Relaxed structures from a DFT study of a free-standing (0001) film of 6 cation layers cut from wurtzite (P63mc) AlN; 2×2 cell, with 2 × (NH2⁻ added on the positive face and H⁺ added on the negative face) per 33 Å² cell

They can include metastable forms, forms that only their symmetry keeps from distorting, and reference structures, such as a clean host or a free molecule. Many lattices were held, and may come from another functional. Learned potentials proposed many of the starting structures, and made any amorphous part.

A film (24 Al, 6 H and 26 N atoms), relaxed in r2SCAN+rVV10:
56
Lattice="6.2034 0 0 3.1017 5.3723 0 0 0 30.2" pbc="T T F"
H 4.659 0.889 6.985
H 6.213 3.578 6.986
N 4.653 0.895 8.009
N 6.204 3.581 8.01
N 1.558 0.891 8.173
N 3.107 3.577 8.173
Al 3.064 1.812 8.517
Al 6.245 1.766 8.535
Al 4.614 4.498 8.517
Al 7.796 4.453 8.537
N 3.131 1.773 10.502
N 6.177 1.805 10.473
N 4.682 4.458 10.501
N 7.728 4.493 10.477
Al 1.558 0.89 10.873
Al 3.109 3.577 10.876
Al 4.652 0.898 11.012
Al 6.202 3.581 11.01
N 1.545 0.895 12.887
N 3.097 3.583 12.894
N 6.209 3.576 12.943
N 4.659 0.897 12.95
Al 3.086 1.795 13.361
Al 6.221 1.784 13.404
Al 4.644 4.482 13.36
Al 7.765 4.471 13.4
N 4.651 4.477 15.346
N 7.756 4.48 15.344
N 3.083 1.789 15.352
N 6.223 1.786 15.369
Al 1.554 0.879 15.827
Al 4.649 0.902 15.799
Al 3.098 3.584 15.818
Al 6.208 3.587 15.814
N 4.65 0.926 17.714
N 3.09 3.588 17.76
N 6.213 3.589 17.758
N 1.551 0.85 17.989
Al 3.144 1.82 18.269
Al 6.158 1.82 18.263
Al 4.652 4.375 18.305
Al 7.753 4.524 18.252
N 7.753 4.616 20.116
Al 1.549 0.855 20.187
N 3.093 1.827 20.205
N 6.208 1.827 20.203
N 4.651 4.393 20.44
Al 4.651 0.989 20.798
Al 2.938 3.572 20.82
Al 6.364 3.571 20.819
N 7.752 3.363 22.306
N 4.65 1.15 22.636
H 7.751 4.244 22.833
H 1.548 2.61 22.99
H 3.831 1.287 23.212
H 5.468 1.278 23.215
